Relaxed surfaces of SnCd30S11Se21 (Cm)

Miller indices refer to the conventional cell with roughly a = 16.9 Å, b = 16.9 Å, c = 12.0 Å, beta = 90.0°. A slab's termination, or an adsorbate's site, needn't be the most stable one. Unless it was free, the lattice is the bulk crystal's, which may come from another functional.

A (11-1) slab (60 Cd, 22 S, 42 Se and 2 Sn atoms), relaxed in r2SCAN+rVV10 with the first 62 atoms held:
126
Lattice="11.9751 0 0 -0.0118 16.9319 0 0 0 29.382" pbc="T T F"
Cd 5.96 0.107 11.399
Cd 0.074 8.406 11.37
Cd 5.875 12.749 11.399
Se 1.46 2.163 11.492
S 7.527 2.153 11.505
Cd 6.026 4.234 11.469
Cd 11.94 4.302 11.519
S 1.48 6.326 11.492
S 7.537 6.305 11.476
Cd 6.041 8.363 11.515
Se 1.477 10.582 11.482
Se 7.474 10.58 11.488
Cd 0.125 12.863 11.531
Se 7.494 14.876 11.556
Cd 0.126 16.813 11.688
Cd 3.061 10.569 13.546
S 10.502 0.03 13.647
Cd 3.009 2.116 13.628
Cd 9.047 2.122 13.554
S 10.494 4.23 13.592
Se 4.499 4.282 13.618
Cd 8.936 6.202 13.578
Cd 2.885 6.368 13.616
Se 10.507 8.455 13.644
Cd 8.927 10.693 13.65
Cd 2.845 14.841 13.6
Se 4.514 16.915 13.638
Se 4.521 8.418 13.658
Se 4.487 12.747 13.689
Se 10.511 12.767 13.654
Cd 8.974 14.917 13.717
Se 7.548 2.116 15.718
Cd -0.004 4.322 15.665
Se 7.481 6.354 15.717
Sn 0.049 8.409 15.737
Cd 11.953 16.893 15.75
Se 1.474 2.141 15.764
S 1.446 6.463 15.764
Se 1.484 10.543 15.781
Se 7.467 10.613 15.812
Cd 5.99 12.805 15.833
Cd 11.929 12.796 15.843
S 1.477 14.81 15.787
S 7.531 14.824 15.806
Cd 6.04 16.883 15.759
Cd 5.915 4.2 15.885
Cd 5.901 8.474 15.927
Se 10.55 8.484 17.844
Cd 9.081 2.038 17.852
Cd 3.139 2.235 17.854
Se 10.555 4.212 17.871
Se 4.299 4.53 17.858
Cd 8.954 6.264 17.86
Se 4.314 8.22 17.922
Cd 9 10.722 17.921
S 4.499 12.721 17.895
S 10.49 12.759 17.916
Cd 2.952 14.748 17.868
Cd 8.994 14.822 17.865
Se 4.485 16.888 17.881
S 10.499 16.864 17.861
Cd 3.221 10.527 17.986
S 1.206 14.951 6.836
Se 7.628 2.122 7.033
Se 7.672 10.547 6.991
Se 1.647 10.581 7.036
Se 7.632 14.786 6.964
Se 1.518 2.009 7.227
S 7.613 6.316 7.198
S 1.534 6.257 7.274
Cd 6.437 8.426 7.716
Cd 6.333 12.636 7.75
Cd 6.392 4.26 7.765
Cd 0.43 8.445 7.793
Cd 0.43 12.726 7.762
Cd 6.341 16.895 7.755
Cd 0.285 4.264 7.93
Sn 0.418 16.802 7.947
Cd 8.825 2.241 9.333
Cd 8.939 6.361 9.329
Cd 8.966 10.482 9.274
Cd 3.079 10.713 9.302
Se 4.335 12.979 9.305
Cd 8.787 14.674 9.271
Se 4.354 16.69 9.347
S 4.5 4.235 9.397
Cd 2.948 6.268 9.379
Se 4.459 8.427 9.387
S 10.47 8.4 9.397
Se 10.467 12.66 9.447
Cd 3.234 2.049 9.514
S 10.38 4.246 9.5
Se 10.419 16.918 9.491
Se 1.721 14.865 11.211
Se 1.589 6.368 19.573
Se 1.483 2.09 19.942
Se 7.473 2.122 19.934
S 7.461 10.61 19.911
S 1.442 14.807 19.908
S 7.444 14.789 19.871
Cd 5.851 4.258 19.957
Se 7.481 6.403 19.991
Cd 5.894 8.553 19.996
Se 1.467 10.656 19.974
Cd 5.982 12.703 20.034
Cd 11.92 16.885 20.028
Cd 11.9 12.784 20.114
Cd 5.974 16.872 20.119
Cd 0.09 4.347 20.175
Cd 0.182 8.362 20.308
Cd 3.374 6.362 21.404
Cd 9.359 10.599 21.535
Cd 3.32 14.832 21.545
Cd 3.441 2.14 21.64
Cd 9.428 2.157 21.634
Cd 9.276 14.793 21.55
Cd 9.444 6.371 21.666
Cd 3.439 10.584 21.676
S 10.527 8.538 22.177
S 10.457 12.712 22.155
Se 4.655 4.292 22.306
Se 4.657 8.439 22.322
Se 4.663 12.761 22.289
Se 10.579 16.873 22.285
Se 10.68 4.26 22.412
Se 4.617 16.893 22.355

A (010) slab (60 Cd, 22 S, 42 Se and 2 Sn atoms), relaxed in r2SCAN+rVV10:
126
Lattice="11.9832 0 0 -0.026 16.9529 0 0 0 31.3193" pbc="T T F"
Se 10.318 2.183 6.804
Cd 4.382 12.528 6.994
S 4.689 14.801 7.135
Se 10.755 6.781 7.235
S 4.167 10.162 7.209
Cd 11.498 4.415 7.479
Cd 0.073 0.982 8.016
Se 2.117 4.12 8.205
Cd 6.206 10.043 8.452
Se 7.285 16.904 8.858
Se 7.418 4.315 9.006
Se 1.448 12.687 9.048
Cd 8.859 2.101 9.143
Cd 9.16 6.229 9.106
Cd 3.275 14.627 9.129
S 7.464 12.373 9.316
Se 1.183 8.387 9.383
Cd 2.807 10.503 9.441
Se 1.699 16.851 9.507
S 7.715 8.546 9.633
Cd 8.396 14.751 9.559
Cd 2.529 6.13 9.697
Cd 2.793 2.303 9.845
Cd 8.944 10.623 10.254
Se 10.679 2.315 11.085
Cd 6.032 16.845 11.135
Cd 6.195 4.265 11.238
Se 10.411 14.695 11.282
Se 4.498 6.342 11.412
S 4.533 10.522 11.37
Cd 5.952 12.646 11.411
Cd 0.39 12.898 11.355
S 4.568 14.742 11.375
Cd 11.828 0.03 11.473
S 10.5 6.44 11.507
Se 4.658 2.104 11.578
Sn -0.014 8.302 11.599
Cd 6.036 8.451 11.583
Se 10.825 10.614 11.946
Cd 9.098 2.117 13.124
Se 1.449 4.193 13.174
Se 7.499 16.914 13.384
Se 7.527 4.238 13.534
Cd 8.992 6.42 13.545
Cd 3.142 10.594 13.492
S 7.45 12.611 13.496
Cd 8.927 14.703 13.486
Cd 3.204 14.827 13.498
Se 1.579 16.901 13.491
Se 1.591 8.366 13.632
Cd 3.032 2.195 13.691
Cd 3.145 6.064 13.68
S 7.472 8.473 13.667
Se 1.613 12.715 13.663
Cd 8.858 10.557 13.923
Se 10.511 2.1 15.402
Cd 0.146 4.203 15.415
Cd 6.007 16.939 15.548
Cd 11.94 16.888 15.527
S 4.555 10.548 15.593
Cd 6.01 12.66 15.622
Se 10.472 14.736 15.61
S 4.611 14.801 15.615
S 4.568 2.072 15.726
Cd 6.023 4.183 15.697
S 4.624 6.325 15.705
Se 10.485 6.259 15.709
Cd 11.953 8.411 15.792
Cd 6.02 8.463 15.771
Se 10.498 10.577 15.917
Cd 0.133 12.679 15.904
Cd 8.871 2.081 17.397
Cd 3.019 10.672 17.628
Cd 3.132 14.54 17.639
Se 1.626 4.239 17.656
Se 1.578 16.843 17.688
S 7.459 16.949 17.653
Cd 3.155 2.117 17.827
S 7.463 4.135 17.824
Cd 8.94 6.226 17.833
Cd 3.217 6.351 17.821
Se 1.592 8.424 17.828
Se 7.514 12.714 17.785
Cd 8.979 14.896 17.774
Se 7.512 8.437 17.936
Se 1.436 12.67 18.146
Cd 9.085 10.593 18.195
Se 10.838 2.138 19.373
Se 4.645 10.581 19.741
Sn -0.027 16.779 19.72
Cd 6.023 16.928 19.736
Cd 11.815 8.506 19.846
S 10.487 14.916 19.812
S 4.546 2.046 19.949
Cd 5.965 4.17 19.908
S 4.581 6.265 19.944
Se 4.485 14.819 19.907
Cd 0.403 4.422 19.964
Se 10.424 6.218 20.037
Cd 6.182 12.741 20.081
Cd 6.045 8.369 20.184
Se 10.666 10.792 20.234
Cd 8.958 2.147 21.065
Cd 2.78 10.779 21.474
Cd 2.516 14.607 21.622
S 7.728 0.069 21.686
Cd 8.409 6.275 21.761
Se 1.712 8.374 21.812
Cd 2.82 2.026 21.878
Se 1.17 16.864 21.936
S 7.477 3.896 22.003
Cd 3.288 6.15 22.191
Cd 8.846 10.578 22.176
Cd 9.147 14.706 22.213
Se 1.461 4.211 22.272
Se 7.405 12.791 22.313
Se 7.298 8.427 22.461
Cd 6.219 1.567 22.867
Se 2.104 12.597 23.114
Cd 0.06 9.459 23.303
Cd 11.485 12.891 23.84
S 4.18 1.686 24.111
Se 10.742 15.258 24.084
S 4.702 6.325 24.185
Cd 4.395 4.051 24.325
Se 10.305 10.66 24.515

A (11-1) slab (60 Cd, 22 S, 42 Se and 2 Sn atoms), relaxed in r2SCAN+rVV10 with the first 63 atoms held:
126
Lattice="11.9751 0 0 -0.0118 16.9319 0 0 0 29.5667" pbc="T T F"
Se 7.523 10.576 11.634
Cd 11.946 12.783 11.581
Se 7.456 14.815 11.633
Se 1.471 2.071 11.697
Se 7.454 2.141 11.728
Cd 5.977 4.333 11.749
S 1.464 6.338 11.703
S 7.518 6.352 11.722
Cd 6.027 8.412 11.675
Cd 11.94 8.421 11.666
Se 1.449 10.601 11.68
S 1.421 14.923 11.681
Sn 0.024 16.87 11.653
Cd 5.888 0.003 11.843
Cd 11.916 4.324 11.759
Cd 5.891 12.66 11.801
Se 10.537 0.012 13.76
Cd 8.987 2.25 13.837
S 4.486 4.249 13.811
S 10.477 4.287 13.832
Cd 2.939 6.276 13.784
Cd 8.981 6.35 13.781
Se 4.472 8.416 13.797
S 10.486 8.392 13.777
Cd 9.056 10.498 13.768
Cd 3.115 10.695 13.77
Se 10.53 12.672 13.787
Se 4.275 12.991 13.775
Cd 8.929 14.724 13.776
Se 4.289 16.681 13.838
Cd 3.208 2.055 13.902
Se 1.713 14.857 15.665
Cd 5.96 0.107 15.79
Cd 0.074 8.406 15.761
Cd 5.875 12.749 15.79
Se 1.46 2.163 15.883
S 7.527 2.153 15.896
Cd 6.026 4.234 15.86
Cd 11.94 4.302 15.91
S 1.48 6.326 15.883
S 7.537 6.305 15.868
Cd 6.041 8.363 15.907
Se 1.477 10.582 15.873
Se 7.474 10.58 15.879
Cd 0.125 12.863 15.922
Se 7.494 14.876 15.947
Cd 0.126 16.813 16.079
Cd 9.047 2.122 17.945
Cd 3.061 10.569 17.938
S 10.502 0.03 18.038
Cd 3.009 2.116 18.019
S 10.494 4.23 17.983
Se 4.499 4.282 18.01
Cd 8.936 6.202 17.969
Cd 2.885 6.368 18.007
Se 4.521 8.418 18.049
Se 10.507 8.455 18.035
Cd 8.927 10.693 18.041
Se 10.511 12.767 18.045
Cd 2.845 14.841 17.991
Se 4.514 16.915 18.03
Se 4.487 12.747 18.08
Cd 8.974 14.917 18.108
Se 1.602 2.16 7.085
Se 1.534 10.565 7.13
Se 7.626 2.087 7.196
Se 1.566 6.399 7.193
Se 7.643 6.392 7.22
S 7.622 10.635 7.315
S 1.564 14.768 7.306
S 7.636 14.787 7.309
Cd 0.499 16.9 7.774
Cd 0.33 4.262 7.862
Cd 6.382 4.253 7.904
Cd 0.25 8.487 7.931
Cd 6.412 8.564 7.877
Cd 0.341 12.702 7.866
Cd 6.426 12.708 7.922
Cd 6.417 16.841 7.912
Cd 2.936 2.109 9.347
Cd 2.851 10.581 9.42
Cd 8.996 10.596 9.43
Cd 8.837 2.177 9.505
Cd 2.813 6.384 9.505
Cd 8.86 6.452 9.545
Se 4.444 8.464 9.55
S 10.464 12.691 9.516
Cd 8.911 14.682 9.465
Cd 2.842 14.82 9.492
Se 10.503 0.002 9.557
Se 4.419 4.268 9.605
Se 10.414 4.283 9.609
S 10.415 8.476 9.623
Se 4.418 12.709 9.55
Se 4.441 16.92 9.567
Se 1.461 2.111 20.135
Se 7.475 2.198 20.078
Cd 0.012 4.315 20.146
Se 7.425 6.376 20.089
Sn 0.149 8.408 20.098
S 1.385 14.809 20.084
S 1.5 6.427 20.156
Se 1.569 10.542 20.201
Se 7.355 10.524 20.157
S 7.486 14.862 20.154
Cd 11.906 16.918 20.211
Cd 5.984 0.013 20.269
Cd 11.954 12.699 20.278
Cd 5.992 12.802 20.278
Cd 5.783 4.281 20.418
Cd 5.678 8.354 20.493
Cd 9.453 2.081 21.745
Cd 9.382 6.217 21.712
Cd 9.394 10.723 21.685
Cd 3.271 14.92 21.675
Cd 9.385 14.816 21.76
Cd 3.488 2.218 21.91
Se 4.071 4.617 22.237
Se 10.719 8.481 22.226
Cd 3.837 10.649 22.193
S 10.56 16.892 22.335
S 10.58 12.738 22.388
S 4.578 12.929 22.357
Se 10.725 4.209 22.474
Se 4.213 8.258 22.54
Se 4.61 16.926 22.51

A (100) slab (60 Cd, 22 S, 42 Se and 2 Sn atoms), relaxed in r2SCAN+rVV10 with the first 62 atoms held:
126
Lattice="11.9832 0 0 0 16.9178 0 0 0 29.3756" pbc="T T F"
Cd 2.999 2.197 11.392
Cd 2.999 14.721 11.392
Se 10.472 4.232 11.498
S 4.522 4.274 11.531
Cd 8.853 6.255 11.537
Cd 3.137 6.385 11.488
S 4.575 8.459 11.521
Cd 3.137 10.533 11.488
Cd 8.853 10.663 11.537
S 4.522 12.644 11.531
Se 10.472 12.685 11.498
Se 4.494 0 11.556
Cd 9.066 1.965 11.551
Se 10.494 8.459 11.555
Cd 9.066 14.953 11.551
Cd 11.95 0 13.486
Se 1.583 2.129 13.646
Cd 5.952 4.306 13.644
S 7.47 6.363 13.633
Cd 6.057 8.459 13.586
S 7.47 10.555 13.633
Cd 5.952 12.612 13.644
Se 1.583 14.789 13.646
Cd 5.973 0 13.709
Se 7.476 2.16 13.665
Cd 11.925 4.154 13.655
Se 1.502 6.4 13.667
Sn 11.944 8.459 13.696
Se 1.502 10.518 13.667
Cd 11.925 12.764 13.655
Se 7.476 14.758 13.665
Se 10.481 0 15.746
Cd 9.004 6.414 15.666
Se 4.527 8.459 15.701
S 10.588 8.459 15.672
Cd 9.004 10.504 15.666
S 4.552 0 15.819
Cd 3.142 2.112 15.751
S 4.54 4.24 15.767
Se 10.484 4.253 15.82
S 4.54 12.678 15.767
Se 10.484 12.664 15.82
Cd 3.142 14.806 15.751
Cd 8.932 2.134 15.854
Cd 8.932 14.783 15.854
Cd 3.051 6.285 16.004
Cd 3.051 10.632 16.004
Cd 0.108 0 17.797
Cd 6.009 0 17.882
S 7.451 2.087 17.924
Se 1.579 2.154 17.882
Cd 5.98 4.186 17.886
Cd 0.147 4.388 17.901
Se 7.533 6.318 17.853
Se 1.377 6.635 17.899
Cd 6.006 8.459 17.886
Se 1.377 10.283 17.899
Se 7.533 10.6 17.853
Cd 0.147 12.53 17.901
Cd 5.98 12.732 17.886
Se 1.579 14.763 17.882
S 7.451 14.831 17.924
S 8.859 0 6.122
Se 4.67 0 7.024
Se 10.539 4.128 7.074
Se 10.539 12.79 7.074
S 4.658 4.259 7.221
S 4.63 8.459 7.217
Se 10.471 8.459 7.155
S 4.658 12.658 7.221
Cd 9.137 1.992 7.44
Cd 9.137 14.926 7.44
Cd 3.443 2.172 7.784
Cd 9.322 6.242 7.847
Cd 3.484 6.345 7.759
Cd 3.484 10.573 7.759
Cd 9.322 10.676 7.847
Cd 3.443 14.746 7.784
Cd 0.055 8.459 9.227
Cd 5.934 0 9.308
Se 1.431 1.837 9.342
Cd 0.008 4.006 9.274
Cd 5.969 8.459 9.335
Cd 0.008 12.912 9.274
Se 1.431 15.081 9.342
Cd 5.943 4.284 9.378
Se 1.489 6.269 9.425
Se 1.489 10.648 9.425
Cd 5.943 12.634 9.378
Se 7.462 2.15 9.47
S 7.426 6.377 9.472
S 7.426 10.541 9.472
Se 7.462 14.768 9.47
Se 10.712 0 11.212
Se 10.574 8.459 19.522
S 4.463 4.193 19.939
S 4.463 12.725 19.939
S 4.531 0 19.958
Se 10.543 0 19.964
Se 10.462 4.216 19.971
Cd 2.93 6.277 19.996
Se 4.483 8.459 20.015
Cd 2.93 10.64 19.996
Se 10.462 12.702 19.971
Cd 3.055 2.055 20.071
Cd 8.894 2.108 20.051
Cd 9.03 6.473 20.139
Cd 9.03 10.445 20.139
Cd 8.894 14.809 20.051
Cd 3.055 14.863 20.071
Cd 0.379 8.459 21.348
Cd 6.371 4.226 21.543
Cd 6.371 12.691 21.543
Cd 6.42 0 21.59
Cd 0.423 4.244 21.668
Cd 6.43 8.459 21.698
Cd 0.423 12.674 21.668
S 7.527 2.113 22.157
S 7.527 14.805 22.157
Sn 11.844 0 22.332
Se 1.608 1.995 22.283
Se 1.656 6.381 22.31
Se 1.656 10.537 22.31
Se 1.608 14.923 22.283
Se 7.645 6.291 22.369
Se 7.645 10.627 22.369

A (100) slab (60 Cd, 22 S, 42 Se and 2 Sn atoms), relaxed in r2SCAN+rVV10 with the first 62 atoms held:
126
Lattice="11.9832 0 0 0 16.9178 0 0 0 29.3756" pbc="T T F"
Cd 2.999 2.197 11.392
Cd 2.999 14.721 11.392
Se 10.472 4.232 11.498
S 4.522 4.274 11.531
Cd 8.853 6.255 11.537
Cd 3.137 6.385 11.488
S 4.575 8.459 11.521
Cd 3.137 10.533 11.488
Cd 8.853 10.663 11.537
S 4.522 12.644 11.531
Se 10.472 12.685 11.498
Se 4.494 0 11.556
Cd 9.066 1.965 11.551
Se 10.494 8.459 11.555
Cd 9.066 14.953 11.551
Cd 11.95 0 13.486
Se 1.583 2.129 13.646
Cd 5.952 4.306 13.644
S 7.47 6.363 13.633
Cd 6.057 8.459 13.586
S 7.47 10.555 13.633
Cd 5.952 12.612 13.644
Se 1.583 14.789 13.646
Cd 5.973 0 13.709
Se 7.476 2.16 13.665
Cd 11.925 4.154 13.655
Se 1.502 6.4 13.667
Sn 11.944 8.459 13.696
Se 1.502 10.518 13.667
Cd 11.925 12.764 13.655
Se 7.476 14.758 13.665
Se 10.481 0 15.746
Cd 9.004 6.414 15.666
Se 4.527 8.459 15.701
S 10.588 8.459 15.672
Cd 9.004 10.504 15.666
S 4.552 0 15.819
Cd 3.142 2.112 15.751
S 4.54 4.24 15.767
Se 10.484 4.253 15.82
S 4.54 12.678 15.767
Se 10.484 12.664 15.82
Cd 3.142 14.806 15.751
Cd 8.932 2.134 15.854
Cd 8.932 14.783 15.854
Cd 3.051 6.285 16.004
Cd 3.051 10.632 16.004
Cd 0.108 0 17.797
Cd 6.009 0 17.882
S 7.451 2.087 17.924
Se 1.579 2.154 17.882
Cd 5.98 4.186 17.886
Cd 0.147 4.388 17.901
Se 7.533 6.318 17.853
Se 1.377 6.635 17.899
Cd 6.006 8.459 17.886
Se 1.377 10.283 17.899
Se 7.533 10.6 17.853
Cd 0.147 12.53 17.901
Cd 5.98 12.732 17.886
Se 1.579 14.763 17.882
S 7.451 14.831 17.924
S 8.956 0 6.114
Se 4.672 0 7.017
Se 10.541 4.138 7.072
Se 10.541 12.78 7.072
S 4.655 4.253 7.224
S 4.629 8.459 7.218
Se 10.478 8.459 7.151
S 4.655 12.665 7.224
Cd 9.161 1.987 7.449
Cd 9.161 14.931 7.449
Cd 3.439 2.162 7.782
Cd 9.321 6.25 7.848
Cd 3.487 6.342 7.759
Cd 3.487 10.576 7.759
Cd 9.321 10.668 7.848
Cd 3.439 14.756 7.782
Cd 0.056 8.459 9.227
Cd 5.934 0 9.305
Se 1.428 1.839 9.344
Cd 0.003 4.01 9.272
Cd 5.97 8.459 9.335
Cd 0.003 12.907 9.272
Se 1.428 15.078 9.344
Cd 5.946 4.279 9.378
Se 1.49 6.269 9.426
Se 1.49 10.648 9.426
Cd 5.946 12.639 9.378
Se 7.469 2.147 9.463
S 7.425 6.376 9.473
S 7.425 10.542 9.473
Se 7.469 14.771 9.463
Se 10.711 0 11.211
Se 10.574 8.459 19.524
S 4.465 4.195 19.942
S 4.465 12.723 19.942
S 4.532 0 19.962
Se 10.534 0 19.963
Se 10.46 4.214 19.971
Cd 2.93 6.279 19.994
Se 4.483 8.459 20.016
Cd 2.93 10.639 19.994
Se 10.46 12.704 19.971
Cd 3.061 2.057 20.063
Cd 8.886 2.115 20.054
Cd 9.03 6.47 20.137
Cd 9.03 10.447 20.137
Cd 8.886 14.803 20.054
Cd 3.061 14.861 20.063
Cd 0.382 8.459 21.348
Cd 6.372 4.226 21.549
Cd 6.372 12.691 21.549
Cd 6.42 0 21.596
Cd 0.421 4.248 21.664
Cd 6.431 8.459 21.699
Cd 0.421 12.67 21.664
S 7.526 2.113 22.164
S 7.526 14.805 22.164
Sn 11.866 0 22.299
Se 1.612 2 22.283
Se 1.657 6.38 22.311
Se 1.657 10.538 22.311
Se 1.612 14.918 22.283
Se 7.646 6.292 22.369
Se 7.646 10.626 22.369

A (111) slab (60 Cd, 22 S, 42 Se and 2 Sn atoms), relaxed in r2SCAN+rVV10 with the first 63 atoms held:
126
Lattice="11.9751 0 0 0.0378 16.9502 0 0 0 29.6375" pbc="T T F"
Cd 5.985 12.595 11.609
Se 10.519 6.365 11.728
Cd 5.913 8.648 11.71
Se 10.562 10.564 11.703
Se 4.551 14.834 11.734
S 10.526 14.843 11.688
Cd 6.039 0.004 11.767
Se 4.484 2.127 11.765
S 10.498 2.106 11.788
Cd 0.086 4.091 11.776
Cd 6.052 4.236 11.819
Se 4.533 6.378 11.765
Sn 0.061 8.458 11.775
Cd 0.162 12.884 11.835
Cd 11.99 16.945 11.758
Se 4.326 10.642 11.966
S 1.458 8.484 13.722
Cd 9.011 14.911 13.732
S 1.476 0.031 13.841
S 7.53 0.05 13.827
Cd 8.992 2.109 13.831
Cd 2.897 6.335 13.816
Se 7.492 8.436 13.83
Se 1.749 12.468 13.791
Se 7.531 12.75 13.772
Cd 2.881 14.794 13.808
Cd 2.951 2.112 13.904
S 1.492 4.211 13.856
S 7.549 4.195 13.877
Cd 8.966 10.579 13.923
Cd 8.948 6.297 13.982
Se 4.311 10.576 15.656
Cd 5.989 0.075 15.846
Cd 0.161 12.724 15.785
Cd 11.928 0.086 15.855
S 4.498 2.138 15.931
S 10.488 2.158 15.893
Cd 6.038 4.186 15.948
Cd 11.951 4.236 15.88
Se 4.511 6.336 15.901
Cd 11.983 8.383 15.862
Cd 5.912 12.592 15.899
Se 10.548 14.846 15.882
Se 4.523 14.882 15.902
S 10.506 6.309 15.954
Cd 5.927 8.603 15.985
Se 10.567 10.589 15.974
Cd 8.998 2.162 17.93
Se 7.466 0.053 18.038
Se 1.472 4.208 18.019
S 7.539 4.221 18.029
Se 1.486 8.48 18.044
Cd 3.151 10.57 17.952
Cd 8.964 14.841 17.957
Se 1.483 0.022 18.108
Cd 3.22 2.227 18.125
Cd 3.02 6.344 18.068
Cd 9.059 6.27 18.061
Se 7.56 8.434 18.069
Cd 9.093 10.568 18.148
Se 1.513 12.673 18.066
Se 7.51 12.679 18.068
Cd 3.097 14.738 18.08
Se 10.392 6.366 7.122
Se 4.434 2.116 7.205
Se 10.326 2.08 7.206
Se 4.35 6.369 7.228
Se 4.484 14.797 7.197
S 10.399 10.652 7.283
S 10.342 14.799 7.333
S 4.411 10.636 7.407
Cd 11.602 4.204 7.855
Cd 5.564 8.53 7.911
Cd 11.499 8.549 7.862
Cd 11.572 12.747 7.877
Cd 5.726 16.928 7.918
Cd 11.567 16.856 7.904
Cd 5.655 4.251 7.954
Cd 5.707 12.674 7.973
Cd 9.065 6.387 9.379
Cd 9.04 10.641 9.394
Cd 3.121 2.078 9.474
Cd 3.141 6.303 9.549
Cd 9.121 14.747 9.542
Cd 3.162 14.829 9.48
Cd 9.192 2.096 9.577
Se 1.532 4.213 9.593
Se 1.496 8.495 9.636
Se 7.534 8.503 9.591
Cd 3.244 10.71 9.64
Se 1.532 12.735 9.556
S 7.594 12.698 9.609
Se 1.543 16.938 9.599
Se 7.642 16.935 9.648
Se 7.602 4.229 9.668
Se 10.584 2.12 20.116
S 10.617 6.268 20.053
Se 10.583 14.83 20.107
Cd 6.028 4.14 20.212
Se 4.516 6.344 20.229
S 10.581 10.55 20.186
Se 4.577 10.569 20.19
Se 4.585 14.866 20.247
Sn 0.062 0.009 20.255
Cd 5.957 0.21 20.313
Cd 0.024 8.397 20.284
Cd 6.113 8.406 20.344
Cd 0.133 12.558 20.312
Se 4.326 2.188 20.431
Cd 0.333 4.31 20.442
Cd 6.096 12.708 20.353
Cd 8.781 6.394 21.718
Cd 2.566 10.536 21.818
Cd 8.681 10.549 21.802
Cd 2.499 14.714 21.783
Cd 8.617 2.105 21.895
Cd 8.597 14.819 21.868
Cd 2.514 6.322 22
S 1.362 16.892 22.204
Se 7.48 4.307 22.436
S 7.583 8.447 22.388
S 1.361 8.494 22.393
S 7.571 12.664 22.393
S 1.4 12.634 22.459
Se 1.507 4.121 22.639
Se 7.408 16.938 22.569
